Relaxed structures from a DFT study of an O vacancy near the interface of orthorhombic Hf0.5Zr0.5O2(100) on amorphous SiO2

They can include metastable forms and reference structures, such as a clean host or a free molecule. Learned potentials proposed many of the starting structures, and made any amorphous part.

A periodic cell (Hf25O173Si37Zr25), relaxed in r2SCAN:
260
Lattice="11.3069 0 0 0.0483 11.343 0 0 0 25.8547" pbc="T T T"
O 9.683 7.985 0
O 11.184 10.267 0.029
O 6.729 1.06 0.157
O 2.874 6.002 0.158
O 4.943 7.644 0.222
O 7.262 8.834 0.248
O 9.304 1.874 0.279
O 0.341 6.774 0.311
O 4.873 4.106 0.399
O 2.442 10.913 0.37
Zr 9.112 4.114 0.941
Hf 1.091 4.967 0.944
Zr 2.42 1.836 0.952
Hf 3.553 9.293 1.057
Zr 11.293 8.601 1.185
Zr 4.643 5.832 1.292
Zr 6.832 10.686 1.273
Hf 10.464 0.606 1.435
Hf 5.909 2.77 1.358
Hf 8.229 7.392 1.394
O 8.798 10.733 1.737
O 4.252 1.585 1.775
O 10.917 3.675 1.819
O 6.597 6.186 1.848
O 1.861 8.436 1.874
O 7.69 3.312 2.424
O 2.028 3.406 2.439
O 5.317 10.079 2.404
O 0.938 1.083 2.46
O 8.899 5.602 2.574
O 9.911 7.92 2.553
O 6.485 1.014 2.744
O 3.209 5.579 2.663
O 4.161 7.91 2.653
O 11.038 10.23 2.684
O 0.702 6.116 2.927
O 5.289 4.021 3.001
O 7.483 8.671 2.958
O 3.01 10.716 3.027
O 9.787 1.611 3.108
Zr 4.598 0.502 3.621
Zr 0.264 2.847 3.618
Zr 7.062 5.109 3.646
Zr 2.424 7.324 3.618
Zr 9.27 9.692 3.721
Hf 7.95 1.808 4.02
Hf 3.43 4.074 4.021
Hf 10.309 6.295 4.009
Hf 5.649 8.586 3.96
Hf 1.256 10.879 3.983
O 3.494 1.981 4.456
O 10.332 4.232 4.507
O 5.822 6.526 4.459
O 1.24 8.788 4.492
O 8.092 11.095 4.529
O 0.508 1.279 5.037
O 9.573 8.086 5.049
O 5.064 10.334 5.036
O 7.296 3.551 5.056
O 2.754 5.809 5.125
O 1.68 3.55 5.234
O 8.471 5.825 5.211
O 6.181 1.291 5.335
O 3.942 8.079 5.257
O 10.71 10.38 5.274
O 4.686 4.245 5.716
O 0.186 6.511 5.713
O 6.965 8.809 5.668
O 2.472 11.075 5.718
O 9.167 2.009 5.761
Zr 2.313 1.797 6.293
Zr 9.108 4.081 6.298
Zr 4.577 6.343 6.284
Zr 0.075 8.626 6.273
Zr 6.855 10.888 6.294
Hf 10.367 0.629 6.619
Hf 8.125 7.421 6.586
Hf 3.65 9.674 6.614
Hf 5.864 2.874 6.667
Hf 1.368 5.129 6.66
O 6.435 6.222 7.099
O 1.932 8.546 7.124
O 4.144 1.728 7.191
O 10.951 3.962 7.166
O 8.679 10.839 7.19
O 0.829 1.126 7.613
O 9.893 7.946 7.633
O 7.629 3.433 7.715
O 3.151 5.653 7.7
O 5.403 10.233 7.671
O 8.786 5.686 7.839
O 11.04 10.21 7.828
O 1.997 3.388 7.943
O 4.285 7.978 7.862
O 6.536 1.157 7.984
O 0.758 6.263 8.343
O 7.515 8.556 8.316
O 9.766 1.728 8.441
O 5.243 3.95 8.425
O 3.058 10.813 8.377
Zr 6.949 5.218 8.914
Zr 2.51 7.435 8.885
Zr 9.212 9.746 8.897
Zr 4.761 0.63 8.976
Zr 0.178 2.885 8.962
Hf 1.215 10.835 9.146
Hf 10.215 6.425 9.177
Hf 5.709 8.716 9.287
Hf 7.937 1.922 9.372
Hf 3.429 4.039 9.352
O 1.204 8.783 9.645
O 5.704 6.616 9.678
O 10.308 4.358 9.82
O 3.538 1.965 9.988
O 0.607 1.212 10.14
O 9.618 8.153 10.229
O 2.732 5.824 10.262
O 5.11 10.449 10.293
O 7.298 3.71 10.432
O 8.416 5.985 10.401
O 10.656 10.397 10.351
O 3.888 8.198 10.538
O 6.218 1.441 10.635
O 1.605 3.547 10.633
O 7.06 8.974 10.909
O 11.319 6.556 11.018
O 9.159 2.211 11.147
O 4.664 4.295 11.06
O 2.246 10.846 11.133
Zr 0.145 8.68 11.447
Zr 2.191 1.565 11.528
Zr 9.048 4.294 11.503
Zr 4.467 6.406 11.451
Hf 10.06 0.453 11.671
Zr 6.743 10.958 11.685
Hf 8.258 7.577 11.829
Hf 1.246 5.283 11.861
Hf 5.922 3.055 12.129
O 6.404 6.406 12.152
O 1.839 8.234 12.285
Hf 3.37 9.517 12.296
O 10.878 4.009 12.52
O 8.501 11.095 12.499
O 0.313 1.511 12.651
O 3.02 5.831 12.845
O 9.903 8.205 12.886
O 11.007 10.346 12.95
O 3.495 1.033 12.97
O 8.795 5.834 12.999
O 5.155 10.399 13.116
O 6.105 1.277 13.156
O 7.463 3.833 13.248
O 4.629 7.771 13.175
O 1.918 3.323 13.279
Si 0.308 2.911 13.434
O 7.299 8.34 13.506
O 4.564 3.455 13.601
Si 6.124 7.279 13.562
Si 4.803 0.52 13.798
O 0.808 5.875 13.786
Si 10.353 9.301 14.021
Si 7.828 5.184 14.155
O 2.699 9.89 14.154
Si 2.288 6.15 14.334
Si 3.186 3.543 14.398
O 6.512 6.072 14.618
O 0.314 8.731 14.829
O 11.06 2.729 14.89
O 9.215 9.626 15.127
O 2.907 4.919 15.193
O 2.554 7.473 15.195
Si 1.886 8.956 15.174
O 4.76 0.684 15.424
O 2.866 2.375 15.481
O 8.708 4.998 15.494
O 0.372 0.31 15.97
Si 11.079 1.785 16.202
Si 4.1 1.846 16.378
O 9.53 7.37 16.447
O 5.059 3.163 16.547
O 9.523 1.594 16.596
Si 9.227 8.961 16.623
Si 9.423 5.783 16.732
O 1.806 9.575 16.69
O 10.818 5.023 17.061
Si 0.565 10.511 17.141
O 0.561 2.638 17.327
O 7.504 3.085 17.325
O 7.802 9.158 17.424
O 10.467 9.7 17.387
Si 6.043 3.587 17.761
O 3.668 1.41 17.884
Si 8.708 2.178 17.859
Si 11.097 3.818 18.126
O 8.64 5.582 18.115
O 6.099 5.163 18.16
O 0.874 11.342 18.499
O 8.088 0.94 18.677
O 9.744 3.103 18.708
Si 7.089 8.921 18.893
Si 7.343 5.816 19.012
O 5.569 2.745 19.056
O 5.474 9.065 19.179
O 0.684 4.331 19.341
O 7.322 7.388 19.302
Si 4.255 1.851 19.351
O 1.298 6.905 19.689
O 7.804 9.96 19.905
Si 8.456 0.066 19.98
Si 0.327 10.953 19.971
O 4.708 0.529 20.137
O 0.566 9.375 20.066
O 10.08 11.252 20.096
O 3.3 2.663 20.398
O 7.482 5.064 20.429
Si 1.176 5.441 20.374
O 3.097 8.741 20.417
Si 1.562 8.241 20.573
Si 4.705 8.797 20.606
O 2.641 5.103 20.934
O 1.006 0.441 21.132
O 5.09 4.364 21.207
O 7.981 0.886 21.262
O 5.203 7.44 21.345
Si 3.579 3.909 21.436
Si 4.696 0.159 21.72
Si 6.593 4.617 21.7
O 0.186 5.53 21.657
O 5.092 9.936 21.699
O 1.082 7.946 22.098
O 7.231 3.257 22.271
O 3.27 0.402 22.378
Si 7.241 1.661 22.432
Si 1.699 0.65 22.561
O 5.746 1.064 22.55
O 6.509 5.769 22.839
Si 0.459 6.625 22.828
Si 5.47 7.016 22.89
O 3.389 3.67 23.034
O 1.406 2.132 23.145
O 4.092 6.669 23.648
O 10.405 6.775 23.679
O 6.173 8.216 23.744
O 1.224 10.921 23.67
O 8.093 1.387 23.786
O 1.618 6.2 23.855
Si 2.516 2.847 24.131
Si 2.829 6.937 24.661
O 3.312 1.726 24.963
O 2.661 8.468 25.154
Si 5.879 8.672 25.249
Si 7.925 1.896 25.284
Si 10.192 6.441 25.267
Si 1.136 11.098 25.259
O 1.874 3.581 25.483
O 10.686 4.791 25.516
O 7.434 3.4 25.637
O 5.206 10.098 25.63
O 0.591 1.224 25.783
O 8.641 5.895 25.809

A periodic cell (Hf25O173Si37Zr25, charge +1, net moment 1 μB), relaxed in r2SCAN:
260
Lattice="11.3069 0 0 0.0483 11.343 0 0 0 25.8547" pbc="T T T"
O 11.178 10.267 0.029
O 6.729 1.049 0.163
O 2.869 5.997 0.151
O 4.942 7.639 0.211
O 7.26 8.825 0.248
O 9.301 1.865 0.282
O 0.336 6.763 0.311
O 4.865 4.088 0.413
O 2.439 10.905 0.369
Zr 2.426 1.827 0.946
Zr 9.114 4.102 0.935
Hf 1.087 4.956 0.932
Hf 3.549 9.276 1.032
Zr 11.292 8.594 1.172
Zr 4.642 5.828 1.274
Zr 6.831 10.674 1.27
Hf 10.464 0.597 1.432
Hf 5.913 2.755 1.361
Hf 8.229 7.38 1.386
O 8.799 10.722 1.744
O 4.254 1.57 1.783
O 10.919 3.665 1.824
O 6.595 6.171 1.847
O 1.859 8.427 1.874
O 7.695 3.3 2.432
O 2.034 3.392 2.448
O 5.32 10.072 2.409
O 0.938 1.073 2.467
O 9.914 7.909 2.547
O 8.902 5.589 2.571
O 4.166 7.899 2.638
O 3.224 5.567 2.662
O 11.043 10.217 2.682
O 6.491 1.003 2.752
O 0.711 6.102 2.929
O 5.296 3.99 3.02
O 7.484 8.656 2.958
O 3.01 10.709 3.043
O 9.79 1.598 3.118
Zr 4.598 0.49 3.616
Zr 0.27 2.832 3.612
Zr 7.061 5.092 3.636
Zr 2.43 7.311 3.598
Zr 9.271 9.68 3.707
Hf 5.646 8.576 3.947
Hf 7.953 1.796 4.02
Hf 3.433 4.056 4.013
Hf 10.312 6.282 3.994
Hf 1.254 10.873 3.98
O 3.495 1.962 4.474
O 10.338 4.219 4.515
O 5.821 6.514 4.46
O 1.245 8.775 4.49
O 8.096 11.082 4.537
O 9.579 8.069 5.042
O 5.066 10.324 5.045
O 0.512 1.268 5.053
O 7.301 3.538 5.071
O 2.758 5.796 5.123
O 1.684 3.535 5.241
O 8.473 5.805 5.196
O 3.94 8.072 5.247
O 10.707 10.367 5.269
O 6.188 1.278 5.35
O 4.681 4.226 5.727
O 0.184 6.493 5.718
O 6.963 8.796 5.66
O 2.462 11.058 5.737
O 9.171 1.995 5.774
Zr 0.096 8.609 6.244
Zr 2.319 1.782 6.294
Zr 9.122 4.069 6.279
Zr 4.576 6.332 6.267
Zr 6.861 10.87 6.282
Hf 10.373 0.612 6.616
Hf 8.12 7.395 6.551
Hf 3.657 9.661 6.607
Hf 5.862 2.865 6.664
Hf 1.379 5.114 6.652
O 6.438 6.188 7.086
O 1.944 8.526 7.122
O 4.153 1.708 7.209
O 10.958 3.946 7.179
O 8.681 10.819 7.202
O 0.828 1.116 7.638
O 9.892 7.941 7.625
O 7.642 3.417 7.738
O 3.159 5.64 7.703
O 5.414 10.221 7.69
O 8.796 5.673 7.823
O 4.296 7.964 7.848
O 11.064 10.182 7.809
O 6.55 1.139 8.009
O 2.008 3.371 7.951
O 0.77 6.253 8.342
O 7.513 8.511 8.281
O 5.258 3.936 8.436
O 3.066 10.798 8.395
O 9.762 1.7 8.459
Zr 9.248 9.64 8.826
Zr 6.951 5.229 8.903
Zr 2.517 7.429 8.876
Zr 4.766 0.613 8.984
Zr 0.184 2.872 8.961
Hf 1.217 10.831 9.146
Hf 10.234 6.38 9.164
Hf 7.928 1.992 9.337
Hf 3.44 4.036 9.349
Hf 5.707 8.707 9.272
O 1.201 8.785 9.643
O 5.711 6.62 9.669
O 10.306 4.342 9.818
O 3.573 1.958 10.011
O 0.586 1.2 10.178
O 9.652 8.111 10.208
O 2.742 5.814 10.262
O 5.113 10.434 10.334
O 10.602 10.403 10.324
O 7.298 3.71 10.435
O 8.42 5.973 10.39
O 3.887 8.19 10.52
O 1.615 3.535 10.633
O 6.3 1.374 10.658
O 7.159 9.044 10.801
O 11.333 6.542 11.016
O 9.185 2.202 11.122
O 4.682 4.295 11.069
O 2.233 10.851 11.142
Zr 4.467 6.405 11.446
Zr 0.139 8.671 11.434
Zr 2.211 1.577 11.538
Zr 9.054 4.293 11.508
Hf 10.171 0.494 11.669
Hf 8.27 7.592 11.782
Zr 6.667 10.899 11.783
Hf 1.264 5.28 11.868
Hf 5.928 3.044 12.146
O 6.414 6.482 12.123
O 1.829 8.233 12.278
Hf 3.346 9.514 12.311
O 8.509 11.145 12.307
O 10.886 4.006 12.517
O 0.36 1.523 12.698
O 3.033 5.852 12.85
O 9.89 8.223 12.864
O 3.491 1.049 12.989
O 8.799 5.863 12.98
O 10.988 10.361 12.952
O 6.093 1.274 13.197
O 7.441 3.883 13.241
O 4.618 7.812 13.151
O 5.13 10.412 13.182
O 1.934 3.357 13.286
O 7.261 8.477 13.393
Si 0.329 2.939 13.461
Si 6.13 7.368 13.523
O 4.575 3.462 13.61
O 0.819 5.877 13.787
Si 4.779 0.545 13.852
Si 10.34 9.303 14.018
Si 7.829 5.238 14.147
O 2.667 9.907 14.149
Si 2.295 6.166 14.341
Si 3.199 3.565 14.415
O 6.549 6.186 14.591
O 0.301 8.724 14.812
O 11.056 2.759 14.903
O 9.193 9.623 15.112
O 2.931 4.946 15.2
O 2.555 7.496 15.19
Si 1.866 8.968 15.179
O 4.731 0.699 15.469
O 2.855 2.398 15.487
O 8.693 5.023 15.485
O 0.354 0.327 15.967
Si 11.065 1.803 16.211
Si 4.072 1.872 16.415
O 9.521 7.381 16.44
O 9.506 1.619 16.59
O 5.035 3.186 16.566
Si 9.208 8.97 16.622
Si 9.412 5.795 16.735
O 1.78 9.59 16.687
O 10.805 5.03 17.055
Si 0.543 10.531 17.143
O 0.552 2.648 17.334
O 7.484 3.098 17.329
O 7.781 9.163 17.414
O 10.445 9.719 17.374
Si 6.028 3.602 17.779
O 3.632 1.436 17.912
Si 8.693 2.195 17.861
Si 11.086 3.831 18.13
O 8.625 5.593 18.112
O 6.085 5.178 18.172
O 0.805 0.013 18.499
O 8.084 0.95 18.672
O 9.731 3.119 18.708
Si 7.076 8.93 18.892
Si 7.335 5.828 19.021
O 5.555 2.753 19.069
O 5.462 9.07 19.175
O 0.683 4.343 19.336
O 7.321 7.401 19.307
Si 4.24 1.863 19.375
O 1.295 6.914 19.687
O 7.795 9.971 19.896
Si 8.447 0.075 19.978
Si 0.316 10.961 19.975
O 4.699 0.536 20.146
O 0.558 9.383 20.062
O 10.07 11.261 20.103
O 3.289 2.67 20.425
O 7.478 5.069 20.432
Si 1.173 5.45 20.372
O 3.088 8.752 20.422
Si 1.555 8.25 20.573
Si 4.697 8.802 20.605
O 2.633 5.115 20.945
O 1.003 0.446 21.132
O 5.084 4.376 21.214
O 7.966 0.896 21.257
O 5.195 7.441 21.338
Si 3.574 3.924 21.449
O 0.174 5.535 21.649
Si 4.693 0.158 21.727
Si 6.59 4.622 21.704
O 5.093 9.936 21.699
O 1.073 7.951 22.099
O 7.222 3.262 22.279
O 3.267 0.395 22.388
Si 7.232 1.665 22.433
Si 1.697 0.648 22.559
O 5.739 1.065 22.561
O 6.508 5.775 22.842
Si 0.449 6.627 22.82
Si 5.467 7.019 22.881
O 3.388 3.683 23.048
O 1.409 2.13 23.152
O 4.088 6.673 23.642
O 10.397 6.768 23.677
O 6.17 8.221 23.735
O 1.216 10.92 23.669
O 8.09 1.385 23.785
O 1.607 6.197 23.85
Si 2.52 2.844 24.131
Si 2.822 6.929 24.649
O 3.317 1.724 24.967
O 2.651 8.459 25.153
Si 5.881 8.669 25.24
Si 7.923 1.887 25.282
Si 10.187 6.43 25.26
Si 1.131 11.095 25.255
O 1.875 3.571 25.489
O 10.684 4.779 25.514
O 7.431 3.389 25.647
O 5.206 10.092 25.632
O 0.592 1.22 25.791
O 8.64 5.883 25.808
O 9.68 7.977 25.851

A periodic cell (Hf25O173Si37Zr25, charge +1, net moment 1 μB), relaxed in r2SCAN:
260
Lattice="11.3069 0 0 0.0483 11.343 0 0 0 25.8547" pbc="T T T"
O 11.178 10.254 0.031
O 2.871 5.986 0.141
O 6.732 1.033 0.165
O 4.943 7.629 0.21
O 7.262 8.814 0.247
O 9.303 1.848 0.279
O 0.339 6.752 0.307
O 4.864 4.074 0.415
O 2.439 10.894 0.369
Zr 2.426 1.813 0.949
Zr 9.119 4.086 0.934
Hf 1.09 4.947 0.939
Hf 3.547 9.264 1.034
Zr 11.29 8.581 1.173
Zr 4.64 5.817 1.27
Zr 6.832 10.659 1.276
Hf 10.464 0.584 1.435
Hf 5.914 2.74 1.361
Hf 8.229 7.364 1.383
O 8.8 10.708 1.746
O 4.254 1.554 1.787
O 10.924 3.649 1.825
O 6.596 6.153 1.842
O 1.857 8.415 1.876
O 7.697 3.283 2.431
O 5.318 10.058 2.415
O 0.938 1.054 2.47
O 2.037 3.372 2.455
O 9.913 7.892 2.544
O 8.906 5.571 2.565
O 4.163 7.884 2.636
O 3.219 5.551 2.654
O 11.041 10.202 2.687
O 6.491 0.987 2.756
O 0.713 6.089 2.925
O 5.297 3.972 3.021
O 7.483 8.643 2.952
O 9.791 1.583 3.119
O 3.009 10.694 3.05
Zr 4.597 0.475 3.618
Zr 0.273 2.809 3.617
Zr 7.065 5.072 3.631
Zr 2.428 7.302 3.601
Zr 9.27 9.662 3.707
Hf 5.644 8.561 3.947
Hf 7.955 1.78 4.023
Hf 3.435 4.039 4.008
Hf 10.316 6.264 3.993
Hf 1.252 10.854 3.988
O 3.5 1.944 4.483
O 10.345 4.199 4.515
O 5.821 6.497 4.451
O 1.241 8.76 4.497
O 8.097 11.065 4.54
O 9.583 8.049 5.033
O 0.512 1.248 5.06
O 7.302 3.518 5.07
O 2.764 5.778 5.115
O 5.064 10.31 5.054
O 1.69 3.517 5.241
O 8.476 5.779 5.18
O 3.939 8.059 5.247
O 10.7 10.349 5.279
O 6.189 1.26 5.356
O 6.967 8.782 5.647
O 4.678 4.2 5.729
O 0.188 6.478 5.717
O 2.463 11.044 5.747
O 9.17 1.967 5.777
Zr 2.329 1.767 6.3
Zr 9.124 4.041 6.275
Zr 4.582 6.311 6.256
Zr 0.082 8.602 6.265
Zr 6.862 10.852 6.277
Hf 8.13 7.371 6.528
Hf 10.369 0.583 6.638
Hf 1.389 5.099 6.641
Hf 3.658 9.654 6.613
Hf 5.857 2.841 6.674
O 6.441 6.148 7.064
O 1.946 8.525 7.126
O 4.158 1.679 7.234
O 10.967 3.942 7.177
O 8.662 10.791 7.222
O 0.833 1.1 7.641
O 9.877 7.927 7.612
O 7.639 3.395 7.737
O 3.169 5.629 7.698
O 5.426 10.203 7.713
O 8.806 5.644 7.798
O 4.31 7.954 7.838
O 11.04 10.171 7.836
O 6.546 1.12 8.033
O 2.017 3.359 7.95
O 7.49 8.434 8.241
O 0.792 6.25 8.329
O 5.261 3.926 8.439
O 3.077 10.774 8.42
O 9.765 1.706 8.454
Zr 6.959 5.213 8.878
Zr 2.529 7.423 8.868
Zr 9.142 9.629 8.89
Zr 4.787 0.58 9.031
Zr 0.185 2.858 8.954
Hf 10.257 6.357 9.121
Hf 1.205 10.818 9.141
Hf 5.707 8.687 9.248
Hf 3.447 4.023 9.345
Hf 7.929 1.973 9.357
O 5.72 6.612 9.649
O 1.224 8.78 9.65
O 10.314 4.338 9.807
O 3.593 1.955 10.02
O 0.582 1.19 10.178
O 9.724 8.071 10.167
O 2.756 5.805 10.259
O 8.424 5.979 10.349
O 7.303 3.707 10.438
O 5.159 10.374 10.398
O 10.592 10.38 10.353
O 3.894 8.174 10.497
O 1.622 3.528 10.63
O 7.427 9.214 10.594
O 6.317 1.34 10.684
O 0.048 6.528 11.006
O 9.204 2.223 11.123
O 4.7 4.304 11.077
O 2.243 10.863 11.143
Zr 4.468 6.404 11.435
Zr 0.162 8.661 11.426
Zr 2.214 1.581 11.534
Zr 9.066 4.307 11.486
Hf 10.187 0.505 11.672
Hf 8.314 7.632 11.674
Hf 1.281 5.279 11.867
Zr 6.711 10.829 11.883
O 6.442 6.631 12.056
Hf 5.937 3.042 12.152
O 1.848 8.237 12.28
Hf 3.346 9.538 12.316
O 8.523 11.24 12.381
O 10.888 4.024 12.514
O 0.372 1.541 12.697
O 9.862 8.266 12.831
O 3.05 5.872 12.851
O 8.824 5.927 12.924
O 3.491 1.093 12.996
O 11.001 10.382 12.963
O 4.604 7.866 13.126
O 7.181 8.741 13.145
O 6.103 1.294 13.232
O 7.398 3.995 13.227
O 5.099 10.448 13.229
O 1.934 3.388 13.288
Si 6.152 7.543 13.428
Si 0.331 2.958 13.457
O 4.579 3.481 13.619
O 0.829 5.899 13.777
Si 4.769 0.59 13.871
Si 10.328 9.324 14.006
Si 7.844 5.352 14.102
O 2.631 9.937 14.139
Si 2.301 6.192 14.337
Si 3.2 3.591 14.416
O 6.656 6.431 14.526
O 0.277 8.72 14.802
O 11.047 2.782 14.895
O 9.161 9.609 15.092
O 2.937 4.976 15.2
O 2.551 7.527 15.182
Si 1.841 8.989 15.168
O 4.71 0.731 15.489
O 2.839 2.431 15.493
O 8.668 5.085 15.455
O 0.338 0.349 15.957
Si 11.052 1.826 16.201
Si 4.048 1.903 16.429
O 9.523 7.402 16.458
O 9.492 1.649 16.578
O 5.015 3.213 16.584
Si 9.19 8.986 16.617
Si 9.396 5.815 16.727
O 1.75 9.607 16.678
O 10.783 5.037 17.041
Si 0.521 10.557 17.136
O 0.543 2.664 17.326
O 7.47 3.111 17.34
O 7.76 9.173 17.403
O 10.416 9.756 17.36
Si 6.015 3.613 17.795
O 3.604 1.462 17.923
Si 8.687 2.211 17.861
Si 11.078 3.846 18.122
O 8.603 5.596 18.098
O 6.068 5.189 18.188
O 0.779 0.037 18.494
O 8.098 0.954 18.667
O 9.727 3.133 18.709
Si 7.067 8.938 18.886
Si 7.326 5.838 19.023
O 5.546 2.755 19.081
O 5.454 9.072 19.172
O 0.683 4.363 19.32
O 7.324 7.411 19.305
Si 4.226 1.87 19.386
O 1.308 6.923 19.685
O 7.789 9.979 19.886
Si 8.445 0.081 19.977
O 0.567 9.391 20.038
Si 0.312 10.968 19.974
O 4.68 0.534 20.144
O 10.065 11.256 20.128
O 3.284 2.673 20.445
O 7.476 5.077 20.433
Si 1.176 5.459 20.366
O 3.089 8.763 20.44
Si 1.554 8.259 20.572
Si 4.699 8.807 20.608
O 2.632 5.117 20.948
O 1.01 0.444 21.13
O 7.952 0.904 21.249
O 5.083 4.38 21.225
O 5.198 7.444 21.337
Si 3.572 3.93 21.462
O 0.171 5.543 21.638
Si 4.691 0.16 21.726
Si 6.591 4.627 21.708
O 5.109 9.942 21.696
O 1.052 7.963 22.092
O 7.228 3.269 22.282
O 3.266 0.377 22.397
Si 7.227 1.671 22.431
Si 1.698 0.641 22.562
O 5.729 1.082 22.553
O 6.513 5.781 22.845
Si 0.443 6.631 22.813
Si 5.468 7.022 22.88
O 3.385 3.69 23.061
O 1.414 2.124 23.154
O 4.089 6.672 23.637
O 10.394 6.757 23.675
O 6.168 8.225 23.734
O 1.21 10.914 23.669
O 8.082 1.379 23.781
O 1.607 6.203 23.836
Si 2.521 2.838 24.138
Si 2.822 6.924 24.644
O 3.32 1.715 24.97
O 2.652 8.452 25.154
Si 5.881 8.662 25.242
Si 7.922 1.873 25.283
Si 10.19 6.417 25.259
Si 1.13 11.084 25.256
O 1.876 3.56 25.497
O 10.689 4.767 25.516
O 7.431 3.375 25.649
O 5.206 10.084 25.64
O 0.592 1.208 25.793
O 8.642 5.867 25.804
O 9.68 7.962 25.85
